Relaxed structures from a DFT study of these cases:
- Mo(CO)6 adsorbed on a full inhibitor layer of butylphosphonic acid (bound by BuPO3H2 + OH* → PC4H10O3* + H2O; 5.4 per nm²) on amorphous Al2O3 with 7.2 OH per nm²
- the reaction [C4H10O3P]* + Mo(CO)6 → [C4H10O3P]Mo(CO)5* + CO at a full inhibitor layer of butylphosphonic acid (bound by BuPO3H2 + OH* → PC4H10O3* + H2O; 5.4 per nm²) on amorphous Al2O3 with 7.2 OH per nm²
- the reaction Mo(CO)6 → Mo(CO)5* + CO at a full inhibitor layer of butylphosphonic acid (bound by BuPO3H2 + OH* → PC4H10O3* + H2O; 5.4 per nm²) on amorphous Al2O3 with 7.2 OH per nm²
- Mo(CO)6 adsorbed on a full inhibitor layer of butylphosphonic acid (bound by BuPO3H2 + OH* → PC4H10O3* + H2O; 5.4 per nm²), less one molecule per cell, on amorphous Al2O3 with 7.2 OH per nm²
- the reaction Mo(CO)6 → Mo(CO)5* + CO at a full inhibitor layer of butylphosphonic acid (bound by BuPO3H2 + OH* → PC4H10O3* + H2O; 5.4 per nm²), less one molecule per cell, on amorphous Al2O3 with 7.2 OH per nm²
- the reaction [C4H10O3P]* + Mo(CO)6 → [C4H10O3P]Mo(CO)5* + CO at a full inhibitor layer of butylphosphonic acid (bound by BuPO3H2 + OH* → PC4H10O3* + H2O; 5.4 per nm²), less one molecule per cell, on amorphous Al2O3 with 7.2 OH per nm²

They can include metastable forms and reference structures, such as a clean host or a free molecule. Learned potentials proposed many of the starting structures, and made any amorphous part.

A slab (Al36C29H68MoO78P6), relaxed in r2SCAN+rVV10 with the first 52 atoms held:
218
Lattice="10.3634 0 0 -0.0736 10.699 0 0 0 35" pbc="T T F"
H 0.559 4.656 6
H 9.607 0.713 6.199
H 5.632 10.403 6.731
O 0.467 5.129 6.829
O 9.748 10.666 6.761
H 9.216 6.821 7.071
O 5.081 10.394 7.52
H 5.85 3.325 7.611
H 1.074 0.032 7.696
O 8.667 6.339 7.703
O 9.895 2.857 7.856
O 7.309 9.059 7.923
O 7.394 1.112 8.008
O 5.21 2.731 8.013
O 2.407 3.369 8.13
Al 9.449 4.684 8.081
Al 1.776 5.05 8.104
O 2.843 6.349 8.106
Al 8.641 10.293 8.097
O 1.708 0.529 8.281
Al 1.059 2.227 8.485
Al 5.694 1.061 8.626
O 7.882 4.029 8.639
O 9.609 8.793 8.656
Al 8.473 2.212 8.85
Al 5.698 9.097 8.78
Al 8.071 7.672 8.858
O 3.776 9.044 9.201
Al 3.864 3.176 9.336
O 0.419 4.942 9.326
O 9.387 0.712 9.424
Al 3.141 7.388 9.432
O 4.031 1.361 9.509
O 6.329 7.542 9.528
Al 2.936 10.63 9.5
O 5.972 10.427 9.972
Al 6.879 4.149 10.114
O 0.801 2.328 10.245
O 5.134 4.168 10.174
Al 10.305 8.272 10.16
O 1.593 7.613 10.329
O 9.011 7.104 10.36
O 7.605 2.534 10.503
O 2.728 4.054 10.619
Al 0.226 0.58 10.739
O 4.096 6.629 10.674
Al 0.954 4.024 10.781
O 1.936 10.629 10.955
O 7.274 5.504 11.122
Al 5.875 6.843 11.183
O 9.971 9.604 11.252
Al 4.009 4.947 11.604
Al 8.9 5.938 11.696
Al 5.875 10.21 11.693
O 10.036 4.529 11.927
Al 8.233 1.931 12.05
Al 1.989 7.293 12.099
O 6.253 8.473 12.164
O 9.888 1.35 12.255
O 4.414 0.152 12.357
O 7.179 0.528 12.515
O 4.619 3.43 12.623
O 2.456 5.636 12.573
O 5.232 5.897 12.65
Al 2.54 10.351 12.646
O 0.304 7.478 12.686
Al 10.072 9.17 12.913
Al 4.164 1.801 13.119
O 2.777 8.56 13.101
O 7.762 3.222 13.208
O 2.48 1.449 13.304
O 8.592 5.999 13.439
O 0.892 10.281 13.477
Al 6.072 3.523 13.718
Al 0.739 1.337 13.797
Al 9.446 4.377 13.823
Al 6.986 8.461 13.808
O 8.709 8.65 13.853
Al 6.887 0.732 14.28
O 5.543 1.86 14.283
O 10.291 2.812 14.348
Al 2.105 5.358 14.281
Al 4.991 6.085 14.351
Al 9.766 7.025 14.413
O 0.413 5.49 14.571
O 6.221 9.826 14.687
O 6.143 7.314 14.841
O 3.335 6.598 14.869
O 2.826 3.932 15.004
O 5.776 4.648 15.01
Al 2.607 8.259 15.047
O 8.323 0.999 15.141
O 0.815 8.119 15.151
O 3.494 9.912 15.316
O 8.557 4.148 15.54
Al 9.055 2.477 15.609
H 2.851 10.596 15.61
O 1.128 0.794 15.689
H 6.55 6.919 15.703
O 8.927 7.204 16.027
H 0.495 8.364 16.031
Al 5.149 9.818 16.073
H 8.936 10.435 16.234
H 8.929 4.602 16.364
P 3.079 3.794 16.523
O 3.221 2.274 16.795
O 6.598 2.723 16.882
Al 6.093 4.47 16.892
O 6.874 6.116 16.88
O 9.604 10.236 16.943
O 5.826 0.403 17.026
P 0.318 0.77 16.972
O 4.315 4.511 17.02
O 2.597 8.14 17.005
O 9.865 2.066 17.128
H 0.779 4.123 17.136
O 5.043 8.497 17.21
H 1.764 5.578 17.279
P 8.346 6.532 17.277
C 1.748 4.496 17.456
H 3.855 2.146 17.642
O 9.119 5.336 17.743
P 6.086 1.659 17.885
P 3.762 8.09 17.995
H 7.851 8.703 18.123
H 2.21 1.034 18.318
C 1.262 0.514 18.445
H 1.399 10.146 18.456
H 8.153 0.748 18.623
O 4.812 2.02 18.636
O 3.918 6.689 18.592
C 8.177 7.757 18.566
O 6.355 4.367 18.75
H 10.193 8.501 18.827
C 2.031 4.197 18.926
H 3.785 10.229 19.04
C 7.333 1.283 19.106
H 1.742 3.167 19.139
H 3.108 4.264 19.106
H 7.359 7.409 19.207
H 4.646 6.516 19.343
H 7.737 2.251 19.417
C 9.45 7.924 19.39
C 3.517 9.221 19.376
H 0.052 1.924 19.551
H 1.534 6.162 19.572
H 9.896 6.944 19.567
H 2.443 9.217 19.562
C 0.558 0.97 19.729
H 0.266 4.979 19.867
C 1.348 5.135 19.899
H 10.137 0.254 19.979
H 6.7 10.13 20.066
P 6.241 4.859 20.168
H 8.519 5.304 20.216
C 6.772 0.499 20.302
O 5.613 6.21 20.327
H 5.025 3.075 20.363
H 5.726 0.766 20.471
H 8.702 9.564 20.532
H 5.225 8.551 20.562
H 2.261 1.891 20.669
C 9.145 8.586 20.72
C 4.197 8.882 20.717
C 1.507 1.135 20.916
C 7.849 4.835 20.945
O 5.343 3.763 20.989
H 8.181 3.795 21.039
H 2.526 7.544 21.015
H 2.067 0.215 21.098
H 8.365 8.003 21.217
H 0.76 9.329 21.174
C 1.905 4.916 21.289
H 2.996 4.965 21.267
H 4.259 9.816 21.277
H 8.626 0.698 21.382
C 7.555 0.767 21.582
H 4.029 6.941 21.642
C 3.428 7.843 21.555
C -0.019 8.721 21.633
H 1.622 3.935 21.669
H 7.378 1.808 21.868
H 0.426 7.751 21.854
H 0.094 2.388 21.991
H 1.563 5.656 22.01
C 0.754 1.536 22.179
H 9.967 6.003 22.175
H 7.507 6.564 22.179
C 7.894 5.548 22.289
H 0.132 0.718 22.544
H 7.282 9.495 22.465
H 10.078 9.182 22.586
C 7.116 10.54 22.732
C 9.279 5.571 22.903
C 3.049 8.32 22.949
H 2.375 9.177 22.922
H 1.431 1.814 22.985
H 7.211 5.056 22.978
H 6.066 10.635 23.007
H 9.625 4.546 23.074
O 3.773 0.644 23.185
C 4.202 1.703 23.285
H 2.552 7.522 23.508
H 3.933 8.618 23.516
H 7.786 0.06 23.62
Mo 4.832 3.592 23.644
C 2.889 4.118 23.948
C 6.774 3.024 23.956
C 5.264 5.545 24.133
H 8.96 7.378 24.055
C 9.321 6.357 24.204
O 7.812 2.724 24.341
O 1.853 4.366 24.373
O 5.458 6.611 24.498
H -0.031 6.41 24.608
H 8.686 5.891 24.962
C 4.705 3.212 25.535
O 4.636 2.971 26.66

A slab (Al36C26H59MoO77P5), relaxed in r2SCAN+rVV10 with the first 52 atoms held:
204
Lattice="10.3634 0 0 -0.0736 10.699 0 0 0 37.5" pbc="T T F"
H 0.559 4.656 6
H 9.607 0.713 6.199
H 5.632 10.403 6.731
O 0.467 5.129 6.829
O 9.748 10.666 6.761
H 9.216 6.821 7.071
O 5.081 10.394 7.52
H 5.85 3.325 7.611
H 1.074 0.032 7.696
O 8.667 6.339 7.703
O 9.895 2.857 7.856
O 7.309 9.059 7.923
O 7.394 1.112 8.008
O 5.21 2.731 8.013
O 2.407 3.369 8.13
Al 9.449 4.684 8.081
Al 1.776 5.05 8.104
O 2.843 6.349 8.106
Al 8.641 10.293 8.097
O 1.708 0.529 8.281
Al 1.059 2.227 8.485
Al 5.694 1.061 8.626
O 7.882 4.029 8.639
O 9.609 8.793 8.656
Al 8.473 2.212 8.85
Al 5.698 9.097 8.78
Al 8.071 7.672 8.858
O 3.776 9.044 9.201
Al 3.864 3.176 9.336
O 0.419 4.942 9.326
O 9.387 0.712 9.424
Al 3.141 7.388 9.432
O 4.031 1.361 9.509
O 6.329 7.542 9.528
Al 2.936 10.63 9.5
O 5.972 10.427 9.972
Al 6.879 4.149 10.114
O 0.801 2.328 10.245
O 5.134 4.168 10.174
Al 10.305 8.272 10.16
O 1.593 7.613 10.329
O 9.011 7.104 10.36
O 7.605 2.534 10.503
O 2.728 4.054 10.619
Al 0.226 0.58 10.739
O 4.096 6.629 10.674
Al 0.954 4.024 10.782
O 1.936 10.629 10.955
O 7.274 5.504 11.122
Al 5.875 6.843 11.183
O 9.971 9.604 11.252
Al 4.009 4.947 11.604
Al 8.918 5.916 11.698
Al 5.878 10.235 11.699
O 10.046 4.513 11.932
Al 8.257 1.925 12.019
Al 1.99 7.243 12.098
O 6.247 8.496 12.171
O 9.906 1.373 12.264
O 4.417 0.186 12.362
O 7.206 0.537 12.528
O 4.59 3.439 12.589
O 2.463 5.592 12.637
O 5.248 5.905 12.643
O 0.3 7.442 12.681
Al 2.536 10.373 12.651
Al 10.094 9.154 12.915
O 2.757 8.559 13.041
Al 4.153 1.822 13.13
O 7.759 3.243 13.097
O 2.459 1.507 13.287
O 8.616 5.968 13.447
O 0.885 10.303 13.471
Al 6.087 3.574 13.566
Al 0.717 1.372 13.821
Al 6.988 8.539 13.809
O 8.715 8.649 13.848
Al 9.335 4.302 13.889
Al 6.93 0.807 14.294
O 5.576 1.938 14.261
Al 5.012 6.133 14.344
Al 2.165 5.317 14.391
Al 9.79 6.987 14.391
O 10.218 2.788 14.477
O 0.441 5.443 14.689
O 6.212 9.911 14.679
O 3.363 6.647 14.823
O 6.167 7.358 14.849
O 5.873 4.701 14.874
Al 2.602 8.305 14.956
O 0.797 8.128 15.103
O 3.412 10.035 15.108
O 3.089 4.049 15.246
O 8.27 1.059 15.301
O 8.348 4.112 15.484
H 2.713 10.657 15.452
O 1.247 0.783 15.644
H 6.021 7.661 15.783
Al 8.997 2.532 15.88
H 0.456 8.55 15.906
O 8.878 7.151 15.991
Al 5.012 10.013 15.964
H 8.977 10.495 16.259
Al 6.753 4.324 16.403
P 3.548 3.613 16.671
O 3.371 2.085 16.77
H 10.201 5.209 16.794
O 2.729 8.268 16.83
P 0.472 0.691 16.943
H 4.278 1.528 16.936
O 5.194 8.561 16.916
O 9.724 10.191 16.852
O 5.289 0.665 16.988
O 5.006 3.907 17.053
O 10.073 1.997 17.209
O 7.214 5.769 17.335
P 8.572 6.47 17.305
O 7.481 2.924 17.389
H 2.2 5.355 17.537
O 9.766 5.47 17.629
H 1.444 3.747 17.652
P 3.972 7.836 17.651
H 5.934 0.695 17.757
C 2.368 4.314 17.816
O 4.253 6.394 17.757
H 2.148 10.279 18.04
C 1.482 0.32 18.351
H 9.462 8.242 18.549
H 7.709 8.285 18.515
H 2.03 1.243 18.556
H 5.471 3.605 18.735
C 8.57 7.622 18.657
O 7.001 0.956 18.923
P 7.267 2.421 18.858
H 3.958 9.683 19.194
C 2.797 4.24 19.278
C 3.792 8.604 19.274
H 9.562 2.521 19.447
O 6.094 3.322 19.44
H 3.782 4.702 19.378
H 2.74 8.457 19.55
H 0.539 9.455 19.549
H 10.04 0.23 19.585
H 2.889 3.195 19.593
C 0.63 10.545 19.587
H 8.711 4.019 19.793
C 8.646 2.93 19.878
H 1.761 6.017 19.88
C 8.535 6.943 20.028
H 0.825 4.551 20.092
H 7.63 6.331 20.121
H 9.39 6.263 20.111
C 1.831 4.97 20.202
H 5.729 8.292 20.167
H 4.665 6.902 20.259
C 4.691 7.993 20.346
H 2.377 10.623 20.821
C 1.414 0.264 20.868
H 1.459 1.36 20.892
O 4.328 1.523 20.915
H 9.424 8.65 20.963
C 8.603 7.959 21.162
H 7.696 8.572 21.161
C 8.478 2.506 21.338
H 8.531 1.415 21.403
H 7.48 2.786 21.688
C 2.28 4.894 21.653
H 3.271 5.34 21.779
C 4.268 8.403 21.754
H 4.297 9.495 21.841
H 0.161 2.901 21.852
H 3.22 8.114 21.904
C 4.482 1.626 22.039
H 2.346 3.853 21.98
C 0.694 10.44 22.142
C 9.529 3.145 22.239
H 9.439 4.235 22.166
H 0.817 9.358 22.234
H 9.987 10.653 22.167
H 1.591 5.406 22.329
C 8.809 7.307 22.52
H 9.767 6.78 22.553
H 8.025 6.577 22.736
H 5.168 6.686 22.713
C 5.135 7.771 22.832
H 6.162 8.135 22.776
H 1.217 0.197 23.026
H 8.809 8.047 23.323
O 6.368 4.528 23.487
O 7.349 10.588 23.475
C 6.532 0.575 23.677
C 9.435 2.718 23.697
C 5.873 3.518 23.684
H 9.581 1.641 23.804
H 4.758 7.982 23.834
Mo 4.892 1.756 24.055
H 8.459 2.962 24.12
H 10.189 3.221 24.302
C 3.778 0.08 24.469
C 3.249 2.898 24.513
O 3.064 9.87 24.73
O 2.361 3.546 24.82
C 5.482 1.85 26.017
O 5.833 1.899 27.102

A slab (Al36C26H59MoO77P5), relaxed in r2SCAN+rVV10 with the first 52 atoms held:
204
Lattice="10.3634 0 0 -0.0736 10.699 0 0 0 37.5" pbc="T T F"
H 0.559 4.656 6
H 9.607 0.713 6.199
H 5.632 10.403 6.731
O 0.467 5.129 6.829
O 9.748 10.666 6.761
H 9.216 6.821 7.071
O 5.081 10.394 7.52
H 5.85 3.325 7.611
H 1.074 0.032 7.696
O 8.667 6.339 7.703
O 9.895 2.857 7.856
O 7.309 9.059 7.923
O 7.394 1.112 8.008
O 5.21 2.731 8.013
O 2.407 3.369 8.13
Al 9.449 4.684 8.081
Al 1.776 5.05 8.104
O 2.843 6.349 8.106
Al 8.641 10.293 8.097
O 1.708 0.529 8.281
Al 1.059 2.227 8.485
Al 5.694 1.061 8.626
O 7.882 4.029 8.639
O 9.609 8.793 8.656
Al 8.473 2.212 8.85
Al 5.698 9.097 8.78
Al 8.071 7.672 8.858
O 3.776 9.044 9.201
Al 3.864 3.176 9.336
O 0.419 4.942 9.326
O 9.387 0.712 9.424
Al 3.141 7.388 9.432
O 4.031 1.361 9.509
O 6.329 7.542 9.528
Al 2.936 10.63 9.5
O 5.972 10.427 9.972
Al 6.879 4.149 10.114
O 0.801 2.328 10.245
O 5.134 4.168 10.174
Al 10.305 8.272 10.16
O 1.593 7.613 10.329
O 9.011 7.104 10.36
O 7.605 2.534 10.503
O 2.728 4.054 10.619
Al 0.226 0.58 10.739
O 4.096 6.629 10.674
Al 0.954 4.024 10.782
O 1.936 10.629 10.955
O 7.274 5.504 11.122
Al 5.875 6.843 11.183
O 9.971 9.604 11.252
Al 4.009 4.947 11.604
Al 8.912 5.923 11.704
Al 5.869 10.232 11.698
O 10.038 4.515 11.927
Al 8.254 1.916 12.028
Al 2 7.263 12.104
O 6.246 8.497 12.176
O 9.902 1.351 12.27
O 4.414 0.179 12.373
O 7.188 0.535 12.538
O 4.598 3.427 12.572
O 2.463 5.607 12.609
O 5.244 5.899 12.626
O 0.304 7.451 12.687
Al 2.542 10.345 12.657
Al 10.086 9.154 12.911
Al 4.143 1.821 13.14
O 7.79 3.241 13.125
O 2.785 8.545 13.075
O 2.461 1.467 13.323
O 8.61 5.966 13.462
O 0.895 10.273 13.474
Al 6.097 3.555 13.552
Al 0.727 1.327 13.832
Al 6.997 8.545 13.809
Al 9.374 4.323 13.861
O 8.723 8.647 13.859
Al 6.879 0.783 14.307
O 5.566 1.943 14.258
Al 2.147 5.306 14.344
Al 5.025 6.11 14.323
O 10.249 2.793 14.425
Al 9.817 6.983 14.395
O 0.426 5.421 14.609
O 6.214 9.881 14.713
O 5.923 4.698 14.837
O 3.388 6.585 14.844
O 6.206 7.323 14.807
O 3.015 3.969 15.092
O 0.858 8.077 15.14
Al 2.658 8.24 15.055
O 3.458 9.939 15.231
O 8.249 1.046 15.265
O 8.343 4.036 15.631
H 2.791 10.582 15.565
O 1.091 0.727 15.691
Al 9.076 2.471 15.742
H 6.509 7.168 15.727
O 8.973 7.188 16.027
H 0.541 8.336 16.017
Al 5.086 9.922 16.077
H 8.845 10.476 16.276
P 3.45 3.587 16.546
Al 6.655 4.35 16.452
O 3.36 2.046 16.617
H 4.278 1.524 16.741
O 5.361 0.697 16.916
O 4.841 4.051 16.926
O 2.757 8.097 16.935
O 9.539 10.196 16.934
P 0.314 0.67 16.995
H 9.327 4.642 17.024
O 5.205 8.489 17.039
O 7.048 6.007 17.083
O 9.943 2.009 17.218
H 1.257 3.848 17.264
P 8.488 6.517 17.294
H 2.191 5.337 17.492
C 2.206 4.251 17.631
O 9.441 5.34 17.712
H 5.558 1.014 17.849
O 7.156 3.283 17.805
P 3.994 7.868 17.856
O 4.256 6.474 18.284
H 1.488 9.929 18.336
C 1.263 0.278 18.435
H 2.172 0.885 18.408
H 7.834 8.418 18.512
C 8.558 7.616 18.686
H 9.553 8.076 18.673
H 5.241 5.016 18.944
H 3.615 9.975 18.906
C 2.395 3.918 19.109
O 5.5 1.915 19.169
H 2.52 2.838 19.244
P 6.421 3.096 19.162
C 3.808 8.962 19.273
H 3.313 4.379 19.471
H 0.299 3.945 19.598
O 5.758 4.475 19.582
C 0.464 0.518 19.723
H 5.891 9.337 19.67
H 9.832 10.623 19.7
H 0.156 1.567 19.766
H 1.099 5.488 19.775
H 2.913 8.635 19.808
C 1.225 4.414 19.947
H 7.292 6.468 20.008
C 8.301 6.894 20.009
H 8.995 6.052 20.1
C 5.002 9.013 20.225
H 8.457 3.663 20.267
H 8.095 1.937 20.352
C 7.659 2.937 20.454
H 5.217 8.011 20.615
H 4.567 0.27 20.928
H 1.541 9.831 20.883
C 1.272 0.166 20.964
H 2.178 0.782 20.988
H 7.789 8.66 21.114
C 8.479 7.818 21.203
H 9.489 8.243 21.18
C 1.428 4.145 21.43
C 4.74 9.996 21.365
O 1.51 7.429 21.523
H 1.529 3.075 21.628
C 7.058 3.136 21.847
H 2.339 4.628 21.794
H 6.786 10.557 21.79
H 6.718 4.171 21.941
H 3.855 9.663 21.92
H 6.163 2.51 21.953
H 0.586 4.513 22.022
C 0.484 0.343 22.252
C 5.912 10.166 22.319
H 9.883 10.406 22.262
H 0.151 1.375 22.375
C 8.246 7.094 22.521
H 8.96 6.273 22.649
H 7.243 6.657 22.551
C 1.714 7.405 22.648
H 8.971 3.358 22.804
H 6.197 9.218 22.784
H 8.286 1.749 22.935
C 8.033 2.814 22.971
H 1.089 0.087 23.126
H 5.747 0.171 23.118
H 8.342 7.765 23.375
O 4.84 5.822 23.88
C 3.865 6.339 24.168
C 7.475 3.167 24.342
H 7.268 4.237 24.414
H 6.536 2.638 24.529
Mo 2.11 7.297 24.654
C 3.069 9.113 24.665
O 3.571 10.137 24.719
O 0.506 4.536 24.83
C 1.087 5.515 24.753
H 8.172 2.904 25.139
C 0.381 8.312 25.096
O 9.797 8.899 25.345
C 2.548 7.099 26.653
O 2.791 6.982 27.762

A slab (Al36C26H59MoO77P5), relaxed in r2SCAN+rVV10 with the first 52 atoms held:
204
Lattice="10.3634 0 0 -0.0736 10.699 0 0 0 37.5" pbc="T T F"
H 0.559 4.656 6
H 9.607 0.713 6.199
H 5.632 10.403 6.731
O 0.467 5.129 6.829
O 9.748 10.666 6.761
H 9.216 6.821 7.071
O 5.081 10.394 7.52
H 5.85 3.325 7.611
H 1.074 0.032 7.696
O 8.667 6.339 7.703
O 9.895 2.857 7.856
O 7.309 9.059 7.923
O 7.394 1.112 8.008
O 5.21 2.731 8.013
O 2.407 3.369 8.13
Al 9.449 4.684 8.081
Al 1.776 5.05 8.104
O 2.843 6.349 8.106
Al 8.641 10.293 8.097
O 1.708 0.529 8.281
Al 1.059 2.227 8.485
Al 5.694 1.061 8.626
O 7.882 4.029 8.639
O 9.609 8.793 8.656
Al 8.473 2.212 8.85
Al 5.698 9.097 8.78
Al 8.071 7.672 8.858
O 3.776 9.044 9.201
Al 3.864 3.176 9.336
O 0.419 4.942 9.326
O 9.387 0.712 9.424
Al 3.141 7.388 9.432
O 4.031 1.361 9.509
O 6.329 7.542 9.528
Al 2.936 10.63 9.5
O 5.972 10.427 9.972
Al 6.879 4.149 10.114
O 0.801 2.328 10.245
O 5.134 4.168 10.174
Al 10.305 8.272 10.16
O 1.593 7.613 10.329
O 9.011 7.104 10.36
O 7.605 2.534 10.503
O 2.728 4.054 10.619
Al 0.226 0.58 10.739
O 4.096 6.629 10.674
Al 0.954 4.024 10.782
O 1.936 10.629 10.955
O 7.274 5.504 11.122
Al 5.875 6.843 11.183
O 9.971 9.604 11.252
Al 4.009 4.947 11.604
Al 8.919 5.915 11.699
Al 5.874 10.238 11.699
O 10.045 4.509 11.932
Al 8.257 1.927 12.02
Al 1.988 7.241 12.096
O 6.244 8.499 12.17
O 9.905 1.372 12.266
O 4.413 0.189 12.363
O 7.202 0.541 12.528
O 4.587 3.44 12.588
O 2.458 5.588 12.628
O 5.249 5.904 12.643
O 0.297 7.439 12.679
Al 2.534 10.371 12.653
Al 10.092 9.151 12.914
O 2.755 8.556 13.039
Al 4.147 1.824 13.13
O 7.757 3.239 13.104
O 2.455 1.503 13.297
O 8.616 5.963 13.448
O 0.883 10.3 13.471
Al 6.083 3.575 13.568
Al 0.714 1.365 13.83
Al 6.985 8.546 13.808
O 8.712 8.648 13.845
Al 9.337 4.299 13.895
Al 6.922 0.815 14.291
O 5.567 1.942 14.264
Al 5.015 6.134 14.344
Al 2.166 5.306 14.38
Al 9.789 6.984 14.39
O 10.219 2.782 14.488
O 0.444 5.44 14.685
O 6.207 9.919 14.676
O 3.36 6.636 14.81
O 6.166 7.364 14.846
O 5.879 4.705 14.876
Al 2.603 8.295 14.952
O 0.796 8.127 15.101
O 3.403 10.03 15.107
O 3.09 4.03 15.225
O 8.255 1.075 15.304
O 8.357 4.119 15.494
H 2.697 10.64 15.46
O 1.235 0.749 15.665
H 6.018 7.675 15.778
Al 8.999 2.538 15.893
H 0.44 8.569 15.887
O 8.88 7.148 15.989
Al 5.003 10.019 15.959
H 8.909 10.55 16.23
Al 6.754 4.333 16.407
P 3.534 3.622 16.664
O 3.336 2.097 16.809
H 10.21 5.219 16.807
O 2.753 8.238 16.817
O 9.646 10.201 16.818
O 5.215 8.568 16.906
P 0.434 0.658 16.952
O 5.266 0.664 16.997
H 4.237 1.545 16.958
O 4.996 3.895 17.04
O 10.078 1.99 17.222
O 7.226 5.771 17.35
P 8.58 6.48 17.31
O 7.457 2.921 17.381
H 2.197 5.399 17.473
H 1.423 3.799 17.6
O 9.776 5.484 17.641
P 4.007 7.809 17.626
H 5.935 0.665 17.74
O 4.313 6.371 17.693
C 2.347 4.362 17.775
H 1.525 9.785 18.188
C 1.382 0.145 18.364
H 2.335 0.675 18.352
H 7.747 8.336 18.485
H 9.498 8.247 18.553
H 5.401 3.483 18.673
C 8.586 7.65 18.65
P 7.242 2.374 18.834
O 7.098 0.892 18.872
C 2.742 4.299 19.245
H 3.889 9.628 19.178
C 3.801 8.539 19.254
H 9.507 2.748 19.396
O 5.968 3.138 19.401
H 3.738 4.734 19.362
H 2.762 8.323 19.521
H 9.941 0.137 19.588
H 2.796 3.255 19.568
C 0.648 0.35 19.697
H 8.468 4.094 19.841
H 1.708 6.099 19.792
C 8.557 3.004 19.867
H 0.726 1.405 19.982
H 0.765 4.644 20.032
C 8.511 6.994 20.03
C 1.773 5.061 20.14
H 9.356 6.305 20.143
H 7.597 6.394 20.111
H 5.749 8.309 20.148
H 4.724 6.891 20.282
C 4.721 7.985 20.337
H 0.96 9.13 20.58
O 3.798 1.46 20.829
C 1.166 10.184 20.803
H 2.252 10.277 20.791
H 9.366 8.73 20.942
H 7.641 8.62 21.143
C 8.559 8.025 21.151
H 8.68 1.412 21.309
C 8.474 2.485 21.3
C 2.208 5.021 21.597
H 7.45 2.598 21.666
H 3.197 5.472 21.722
C 4.282 8.427 21.731
H 4.315 9.522 21.791
C 4.102 1.611 21.918
H 0.092 3.066 21.885
H 2.273 3.987 21.948
H 3.23 8.148 21.873
C 9.428 3.215 22.237
H 9.241 4.293 22.168
C 0.644 10.534 22.187
H 9.917 10.492 22.229
H 1.511 5.545 22.254
H 1.018 0.849 22.468
C 8.779 7.393 22.517
H 9.75 6.893 22.558
H 8.013 6.645 22.736
H 5.121 6.731 22.775
C 5.123 7.82 22.842
H 6.161 8.148 22.777
H 1.03 9.848 22.943
O 6.215 4.52 22.968
O 7.158 10.646 23.171
C 5.707 3.547 23.284
H 8.755 8.14 23.313
C 6.35 0.636 23.397
C 9.308 2.765 23.687
H 9.505 1.696 23.788
H 4.747 8.092 23.829
Mo 4.741 1.83 23.859
H 8.302 2.95 24.072
H 10.008 3.3 24.328
C 3.69 0.165 24.442
C 3.138 2.986 24.416
O 2.265 3.63 24.774
O 3.017 9.954 24.784
C 5.506 2.021 25.756
O 5.956 2.122 26.8
